Relaxed surfaces of CrMn2Co3B3 (Pmma)

Miller indices refer to the conventional cell with roughly a = 9.9 Å, b = 2.9 Å, c = 5.8 Å. A slab's termination, or an adsorbate's site, needn't be the most stable one. Unless it was free, the lattice is the bulk crystal's, which may come from another functional.

A (311) slab (36 B, 36 Co, 12 Cr and 24 Mn atoms, net moment 135.9 μB), relaxed in r2SCAN:
108
Lattice="6.463 0 0 -2.5949 12.6222 0 0 0 25.695" pbc="T T F"
B 2.334 5.181 7.215
Co 3.568 6.765 7.185
B 4.9 0.774 7.432
Mn -0.041 2.339 7.49
B 0.964 9.323 7.515
Co 0.4 4.832 7.643
Mn -1.13 8.639 7.564
Cr 1.992 11.263 7.65
Co 2.342 3.224 7.669
Mn 1.194 7.157 7.897
Co -0.413 10.932 7.924
Co -2.3 12.49 7.86
Mn 2.825 0.749 8.036
B 4.289 2.334 8.031
Cr 4.36 4.599 8.034
B -0.911 6.478 8.032
B 4.076 10.495 8.224
Co 2.821 8.939 8.312
B 1.04 3.614 9.144
Co 2.296 5.203 9.236
B -0.358 7.669 9.397
B 0.93 11.819 9.398
Mn 5.116 0.765 9.569
Co 1.053 1.607 9.639
Mn 4.012 7.016 9.578
Cr 0.759 9.625 9.638
Co 5.542 3.213 9.661
Mn -0.124 5.569 9.936
Co -1.658 9.358 9.88
Co 2.869 10.939 9.901
Cr 3.126 2.943 9.973
Mn -1.175 11.799 10.078
B 2.971 0.744 10.229
B 4.246 4.892 10.172
Co 1.564 7.369 10.383
B 2.84 8.958 10.377
B -0.232 2.021 11.221
Co 1.036 3.615 11.199
B -0.372 10.235 11.422
B 4.818 6.089 11.452
Cr -0.516 8.006 11.604
Mn 1.183 11.802 11.578
Co 6.2 0.029 11.729
Co 4.253 1.627 11.723
Mn 2.713 5.423 11.658
Co 3.525 7.765 11.924
Cr 1.816 1.385 12.039
Mn 5.073 3.968 12.013
Co 1.574 9.356 11.951
Mn 3.987 10.211 12.089
B 2.954 3.302 12.194
B -0.931 11.786 12.268
Co 0.283 5.775 12.422
B 1.553 7.369 12.422
B 4.926 0.435 13.273
Co -0.267 2.03 13.273
B -1.648 8.641 13.427
B 3.525 4.502 13.501
Mn -0.103 10.215 13.606
Mn 1.406 3.837 13.682
Cr 4.663 6.419 13.656
Co 2.311 11.07 13.744
Co 2.954 0.04 13.771
Mn 3.766 2.381 14.037
Co 2.226 6.177 13.972
Co 0.279 7.775 13.966
Mn 2.701 8.625 14.117
Cr -2.062 12.421 14.091
B 1.661 1.715 14.243
B 4.257 10.192 14.273
Co 5.443 4.189 14.496
B 0.249 5.783 14.474
Co 4.915 0.435 15.312
B 1.044 11.468 15.318
B 2.234 2.912 15.523
B 3.508 7.06 15.466
Mn -1.404 8.628 15.617
Cr 3.353 4.862 15.722
Mn 0.14 2.236 15.759
Co 1.016 9.487 15.794
Co -0.921 11.068 15.815
Co 0.938 4.591 16.034
Mn 2.467 0.788 16.117
Co -1.036 6.198 16.056
Mn 1.363 7.039 16.126
Cr 3.125 10.802 16.057
B 0.374 0.135 16.298
B 2.954 8.607 16.297
Co 4.183 2.601 16.459
B 5.44 4.191 16.551
Co 1.063 11.488 17.383
B -0.191 9.931 17.471
B 0.927 1.326 17.662
Cr 2.119 3.205 17.66
B 2.19 5.47 17.664
Mn 3.655 7.055 17.659
Mn 5.286 0.647 17.798
Co -0.279 7.937 17.835
Co 4.297 9.495 17.771
Co 4.137 4.58 18.026
Cr 1.893 9.164 18.045
Co -0.384 2.972 18.052
Mn -1.449 11.788 18.131
Mn 0.057 5.466 18.205
B 2.92 11.103 18.18
B 1.579 7.03 18.263
Co 2.911 1.039 18.51
B 4.145 2.623 18.48

A (201) slab (18 B, 18 Co, 6 Cr and 12 Mn atoms, net moment 70.8 μB), relaxed in r2SCAN:
54
Lattice="2.8867 0 0 0 15.2654 0 0 0 24.4676" pbc="T T F"
Co 1.443 1.188 7.135
Cr 0 14.23 7.18
Co 1.443 6.734 7.303
Mn 0 11.353 7.288
Co 1.443 9.3 7.74
B 1.443 4.751 7.788
Mn 0 3.173 7.977
B 1.443 12.811 8.022
B 0 7.895 8.157
B 0 0.831 8.536
B 1.443 11.191 8.922
Mn 0 5.687 8.999
Co 1.443 14.727 9.12
B 1.443 4.064 9.42
Co 1.443 1.923 9.598
Co 1.443 7.68 9.659
Cr 0 9.697 9.739
Mn 0 12.719 9.681
Mn 0 0.443 10.995
Cr 0 3.403 10.957
Co 1.443 5.469 11.042
Co 1.443 11.219 11.068
B 1.443 9.092 11.361
Co 1.443 13.72 11.521
Mn 0 7.469 11.711
B 1.443 1.934 11.791
B 0 12.354 12.018
B 0 5.169 12.45
B 1.443 0.324 12.676
Mn 0 10.055 12.756
Co 1.443 3.803 12.947
B 1.443 8.431 13.106
Co 1.443 6.304 13.4
Co 1.443 12.054 13.425
Mn 0 1.815 13.473
Cr 0 14.12 13.51
Cr 0 7.826 14.728
Mn 0 4.804 14.786
Co 1.443 9.843 14.808
Co 1.443 0.335 14.87
B 1.443 13.459 15.048
Co 1.443 2.796 15.348
B 1.443 6.332 15.546
Mn 0 11.836 15.468
B 0 1.427 15.932
B 0 9.628 16.31
B 1.443 4.712 16.445
Mn 0 14.351 16.491
Co 1.443 8.223 16.727
B 1.443 12.772 16.68
Mn 0 6.17 17.18
Co 1.443 10.789 17.165
Co 1.443 1.069 17.332
Cr 0 3.293 17.288

A (001) slab (12 B, 12 Co, 4 Cr and 8 Mn atoms, net moment 47.3 μB), relaxed in r2SCAN with the first 14 atoms held:
36
Lattice="2.8867 0 0 0 9.9641 0 0 0 24.6825" pbc="T T F"
B 1.443 0.875 10.124
B 1.443 4.107 10.124
B 1.443 5.857 10.765
B 1.443 9.09 10.765
Cr 0 7.473 11.314
Co 1.443 2.491 11.568
Mn 0 0.462 11.76
Mn 0 4.52 11.76
Co 1.443 6.207 12.922
Co 1.443 8.739 12.922
B 0 2.491 13.05
B 0 7.473 13.621
Co 1.443 1.225 13.749
Co 1.443 3.757 13.749
Co 1.443 6.149 7.18
Co 1.443 8.797 7.18
B 0 2.491 7.458
B 0 7.473 7.753
Co 1.443 1.196 7.859
Co 1.443 3.786 7.859
Mn 0 5.44 9.155
Mn 0 9.506 9.155
Co 1.443 7.473 9.291
Cr 0 2.491 9.573
Mn 0 5.439 14.878
Mn 0 9.507 14.878
Co 1.443 7.473 15.102
Cr 0 2.491 15.419
B 1.443 0.875 15.882
B 1.443 4.107 15.882
B 1.443 5.857 16.503
B 1.443 9.089 16.503
Cr 0 7.473 17.153
Co 1.443 2.491 17.358
Mn 0 0.423 17.484
Mn 0 4.559 17.484

A (100) slab (12 B, 12 Co, 4 Cr and 8 Mn atoms, net moment 43.6 μB), relaxed in r2SCAN:
36
Lattice="2.8867 0 0 0 5.7825 0 0 0 33.2847" pbc="T T F"
Mn 0 4.615 7.171
B 1.443 0.379 7.714
Co 1.443 2.45 7.857
B 0 3.135 9.099
Cr 0 0.888 9.208
Co 1.443 4.647 9.185
Co 1.443 2.492 10.43
B 1.443 0.316 10.802
Mn 0 4.466 11.199
Mn 0 1.319 12.119
B 1.443 5.463 12.54
Co 1.443 3.305 12.886
Co 1.443 1.124 14.15
B 0 2.605 14.152
Cr 0 4.913 14.153
Co 1.443 3.305 15.418
B 1.443 5.463 15.77
Mn 0 1.315 16.18
Mn 0 4.467 17.104
B 1.443 0.32 17.515
Co 1.443 2.478 17.867
Cr 0 0.869 19.132
B 0 3.178 19.133
Co 1.443 4.658 19.134
Co 1.443 2.478 20.399
B 1.443 0.319 20.745
Mn 0 4.464 21.165
Mn 0 1.317 22.085
B 1.443 5.467 22.482
Co 1.443 3.291 22.854
Co 1.443 1.135 24.1
Cr 0 4.894 24.077
B 0 2.647 24.186
Co 1.443 3.333 25.428
B 1.443 5.404 25.571
Mn 0 1.167 26.114

A (211) slab (30 B, 30 Co, 10 Cr and 20 Mn atoms, net moment 117.1 μB), relaxed in r2SCAN with the first 33 atoms held:
90
Lattice="6.463 0 0 2.5787 11.2234 0 0 0 25.6341" pbc="T T F"
Mn 6.351 3.374 10.784
Co 2.312 4.237 10.777
B 4.816 1.798 10.921
Cr 4.395 5.625 10.851
B 4.242 3.482 11.472
Cr 7.241 10.879 11.541
Co 0.283 1.043 11.615
Mn 2.707 1.906 11.609
B 6.105 8.962 11.726
Co 2.312 6.485 11.943
Co 4.813 10.694 11.897
Mn 3.997 8.338 12.034
B 7.505 4.91 12.23
B 2.842 10.405 12.456
Mn 6.351 6.977 12.652
Co 8.036 8.83 12.743
Co 5.534 4.621 12.788
B 4.242 6.352 12.96
Mn 5.061 2.185 13.077
Co 1.022 3.048 13.07
Cr 3.106 4.436 13.144
B 3.526 0.609 13.214
B 2.953 2.294 13.765
Cr 5.952 9.69 13.834
Mn 1.418 0.717 13.901
Co 8.036 11.078 13.908
B 4.816 7.774 14.019
Co 7.485 5.296 14.236
Co 3.524 9.505 14.19
Mn 2.707 7.149 14.327
B 6.216 3.721 14.523
B 8.016 9.216 14.749
Mn 5.061 5.788 14.945
B 6.116 0.05 7.372
Co 4.929 1.809 7.383
Co 4.855 8.87 7.4
Mn 6.61 10.757 7.454
B 3.604 7.318 7.715
B 2.99 1.544 7.896
Co 1.539 0.063 8.055
Mn 2.501 9.324 8.08
Co 1.678 7.038 8.222
B 6.842 8.731 8.315
Mn 1.257 4.558 8.497
Co 3.62 5.466 8.518
Cr 5.64 6.887 8.633
B 6.113 3.029 8.664
B 5.542 4.659 9.044
Co 1.585 2.224 9.208
Cr 5.963 0.927 9.292
Mn 4.016 3.095 9.304
B 7.411 10.155 9.421
Co 3.511 0.65 9.632
Co 3.579 7.688 9.709
Mn 5.303 9.535 9.72
B 2.313 6.113 9.912
B 1.539 0.377 10.148
Mn 7.627 8.178 10.34
Co 2.859 10.027 10.447
Co 6.812 5.804 10.479
B 5.53 7.551 10.685
Co 6.74 7.645 15.049
Co 4.254 3.428 15.098
B 2.951 5.169 15.249
Mn 3.771 0.997 15.36
Co 6.191 1.874 15.371
Cr 1.831 3.226 15.399
B 4.798 10.645 15.5
B 1.667 1.1 16.039
Cr 4.665 8.502 16.144
Mn 2.651 10.754 16.149
Co 6.716 9.902 16.216
B 3.498 6.551 16.363
Co 2.223 8.332 16.455
Co 6.235 4.128 16.569
Mn 1.413 5.929 16.636
B 4.987 2.621 16.934
B 6.754 7.997 17.086
Mn 3.721 4.542 17.226
Co 3.017 2.236 17.325
Co 5.497 6.439 17.292
B 1.641 3.903 17.44
Co 4.883 0.736 17.677
Cr 0.6 1.97 17.655
Mn 4.959 11.038 17.655
B 3.453 9.501 17.954
B 2.86 11.139 18.26
Cr 3.287 7.306 18.397
Co 5.426 8.717 18.445
Mn 7.789 9.614 18.411
